Relaxed surfaces of NbVP (Pnma)

Miller indices refer to the conventional cell with roughly a = 6.4 Å, b = 3.4 Å, c = 7.7 Å. A slab's termination, or an adsorbate's site, needn't be the most stable one. Unless it was free, the lattice is the bulk crystal's, which may come from another functional.

A (210) slab (20 Nb, 20 P and 20 V atoms), relaxed in r2SCAN:
60
Lattice="7.6934 0 0 0 9.3356 0 0 0 25.3588" pbc="T T F"
P 0.979 0.467 7.369
P 2.868 5.135 7.369
Nb 2.445 2.61 7.81
Nb 1.402 7.278 7.81
V 0.528 4.644 8.121
V 3.318 9.312 8.121
V 7.295 2.313 8.182
V 4.245 6.98 8.182
P 4.936 1.675 8.31
P 6.604 6.343 8.31
Nb 5.122 4.211 8.507
Nb 6.418 8.879 8.507
P 1.082 2.962 9.821
P 2.764 7.629 9.821
Nb 1.291 0.402 9.998
Nb 2.556 5.07 9.998
V 3.429 2.383 10.243
V 0.418 7.051 10.243
V 4.295 0.022 10.332
V 7.246 4.69 10.332
Nb 6.374 2.026 10.701
Nb 5.167 6.693 10.701
P 4.909 4.139 10.965
P 6.631 8.806 10.965
P 2.785 0.801 12.067
P 1.062 5.469 12.067
Nb 1.291 2.923 12.305
Nb 2.556 7.591 12.305
V 0.44 0.256 12.65
V 4.287 2.519 12.708
V 3.406 4.924 12.65
V 7.253 7.186 12.708
Nb 6.403 4.519 13.054
Nb 5.138 9.187 13.054
P 6.632 1.974 13.292
P 4.908 6.642 13.292
P 2.784 3.304 14.394
P 1.062 7.972 14.394
Nb 2.527 0.749 14.658
Nb 1.32 5.417 14.658
V 0.448 2.753 15.027
V 3.399 7.42 15.027
V 7.276 0.392 15.116
V 4.264 5.059 15.116
Nb 5.137 2.373 15.36
Nb 6.403 7.04 15.36
P 6.611 4.481 15.538
P 4.929 9.149 15.538
Nb 2.572 3.232 16.852
Nb 1.275 7.899 16.852
P 1.09 1.099 17.049
P 2.757 5.767 17.049
V 3.449 0.462 17.176
V 7.165 2.798 17.238
V 0.398 5.13 17.176
V 4.375 7.466 17.238
Nb 6.292 0.165 17.549
Nb 5.249 4.833 17.549
P 4.825 2.308 17.99
P 6.715 6.975 17.99

A (112) slab (20 Nb, 20 P and 20 V atoms), relaxed in r2SCAN:
60
Lattice="7.2396 0 0 3.1991 9.7609 0 0 0 25.5346" pbc="T T F"
P 4.188 1.898 7.309
P 3.102 9.382 7.486
V 5.603 3.719 7.617
Nb 1.832 1.268 7.922
P 4.88 5.886 8.061
V 2.768 7.078 8.131
Nb 7.399 6.095 8.181
V 5.11 8.203 8.191
Nb 7.829 9.232 8.262
P 7.82 3.571 8.356
Nb 3.049 4.162 8.431
V 6.343 1.655 8.657
P 2.699 0.066 9.835
V 4.065 2.029 9.759
P 8.682 7.564 9.944
Nb 3.416 9.285 10.126
Nb 5.831 4.235 10.187
V 3.616 6.385 10.29
V 8.457 5.221 10.355
Nb 6.164 7.376 10.514
Nb 1.411 2.347 10.671
P 3.359 4.074 10.926
P 6.176 1.815 11.015
V 7.994 9.617 11.061
P 4.25 7.963 12.12
V 2.448 0.13 12.16
P 7.093 5.706 12.268
Nb 9.029 7.406 12.458
Nb 4.238 2.397 12.669
V 6.893 3.41 12.731
V 1.946 4.502 12.804
Nb 4.601 5.515 12.865
Nb 7.05 0.506 13.077
P 1.746 2.206 13.267
V 6.391 7.783 13.374
P 7.788 9.711 13.415
P 2.663 6.097 14.519
V 4.045 8.056 14.474
P 5.48 3.839 14.609
Nb 7.428 5.565 14.864
Nb 2.675 0.536 15.021
V 5.223 1.528 15.245
V 7.622 2.691 15.18
Nb 3.009 3.677 15.347
Nb 8.622 8.388 15.409
P 0.157 0.348 15.591
P 6.14 7.846 15.7
V 4.774 5.883 15.775
V 2.496 6.257 16.877
Nb 5.79 3.75 17.103
P 8.259 4.341 17.178
Nb 4.209 8.441 17.272
V 6.929 9.47 17.343
V 6.071 0.834 17.403
Nb 1.44 1.817 17.353
P 3.959 2.026 17.474
Nb 7.007 6.644 17.613
V 3.236 4.194 17.917
P 8.936 8.291 18.049
P 4.651 6.014 18.226

A (101) slab (12 Nb, 12 P and 12 V atoms), relaxed in r2SCAN:
36
Lattice="3.403 0 0 0 10.001 0 0 0 28.3377" pbc="T T F"
P 0.851 7.714 7.293
Nb 2.552 9.607 7.709
Nb 0.851 5.174 8.034
V 2.552 2.824 8.328
P 0.851 1.193 8.661
V 2.552 7.027 8.894
V 0.851 8.867 9.608
P 2.552 4.757 9.79
V 0.851 3.147 10.153
Nb 2.552 0.841 10.682
Nb 0.851 6.165 11.115
P 2.552 8.103 11.117
P 0.851 1.883 12.281
Nb 2.552 3.845 12.36
Nb 0.851 9.174 12.727
V 2.552 6.828 13.231
P 0.851 5.229 13.687
V 2.552 1.159 13.793
V 0.851 2.924 14.545
P 2.552 8.855 14.651
V 0.851 7.256 15.107
Nb 2.552 4.91 15.611
Nb 0.851 0.237 15.978
P 2.552 2.2 16.057
P 0.851 5.98 17.22
Nb 2.552 7.919 17.223
Nb 0.851 3.242 17.655
V 2.552 0.935 18.185
P 0.851 9.327 18.548
V 2.552 5.217 18.73
V 0.851 7.057 19.444
P 2.552 2.89 19.677
V 0.851 1.259 20.01
Nb 2.552 8.909 20.304
Nb 0.851 4.477 20.629
P 2.552 6.37 21.045

A (001) slab (8 Nb, 8 P and 8 V atoms), relaxed in r2SCAN:
24
Lattice="3.403 0 0 0 6.39 0 0 0 28.9043" pbc="T T F"
P 0.851 1.611 7.572
Nb 2.552 6.126 7.62
V 0.851 4.041 8.253
V 2.552 2.338 9.113
P 2.552 4.722 9.754
Nb 0.851 0.26 9.97
Nb 0.851 3.456 11.235
P 2.552 1.544 11.449
V 2.552 5.533 12.084
V 0.851 0.881 12.968
P 0.851 4.87 13.602
Nb 2.552 2.958 13.816
Nb 2.552 6.153 15.088
P 0.851 1.675 15.302
V 0.851 4.076 15.936
V 2.552 2.338 16.82
P 2.552 4.739 17.455
Nb 0.851 0.261 17.67
Nb 0.851 3.455 18.934
P 2.552 1.527 19.15
V 2.552 5.533 19.791
V 0.851 0.846 20.651
Nb 2.552 2.931 21.284
P 0.851 4.806 21.332
